Relaxed crystal structures

GaSe (P63mc), relaxed in PBE:
{"group": "P6_3mc", "cell": {"a": 3.815, "c": 36.416}, "sites": [["Ga", "2a", 0, 0, 0], ["Ga", "2a", 0, 0, 0.0678], ["Ga", "2b", "1/3", "2/3", 0.2502], ["Ga", "2b", "1/3", "2/3", 0.318], ["Se", "2a", 0, 0, 0.218], ["Se", "2a", 0, 0, 0.3502], ["Se", "2b", "1/3", "2/3", 0.4678], ["Se", "2b", "1/3", "2/3", 0.6]]}

Ga4Si7Se4 (C2), relaxed in PBE:
{"group": "C2", "cell": {"a": 12.445, "b": 5.551, "c": 11.123, "beta": 115.89}, "sites": [["Ga", "4c", 0.2577, 0.4886, 0.1338], ["Ga", "4c", 0.0041, 0.5, 0.2623], ["Si", "4c", 0.2551, 0.0115, 0.3825], ["Si", "2b", 0, 0.0122, 0.5], ["Si", "4c", 0.3743, 0.7527, 0.3178], ["Si", "4c", 0.1265, 0.7728, 0.4394], ["Se", "4c", 0.1209, 0.2142, 0.1831], ["Se", "4c", 0.8822, 0.7396, 0.0559]]}

AgGaSe2 (R-3m), relaxed in PBE:
{"group": "R-3m", "cell": {"a": 3.827, "c": 19.684}, "sites": [["Ag", "3a", 0, 0, 0], ["Ga", "3b", 0, 0, 0.5], ["Se", "6c", 0, 0, 0.2423]]}

LiGaSeS (P21/c), relaxed in PBE:
{"group": "P2_1/c", "cell": {"a": 7.354, "b": 6.382, "c": 7.794, "beta": 87.15}, "sites": [["Ga", "4e", 0.1448, 0.1641, 0.2315], ["Li", "4e", 0.6842, 0.164, 0.4949], ["Se", "4e", 0.3321, 0.2539, 0.4735], ["S", "4e", 0.8579, 0.2992, 0.2506]]}

AgGaSeS (Cc), relaxed in PBE:
{"group": "Cc", "cell": {"a": 8.35, "b": 8.364, "c": 6.929, "beta": 127.98}, "sites": [["Ag", "4a", 0.992, 0.8916, 0], ["Ga", "4a", 0.5066, 0.8705, -0.0019], ["S", "4a", 0.8596, 0.8538, 0.2455], ["Se", "4a", 0.8949, 0.3858, 0.252]]}
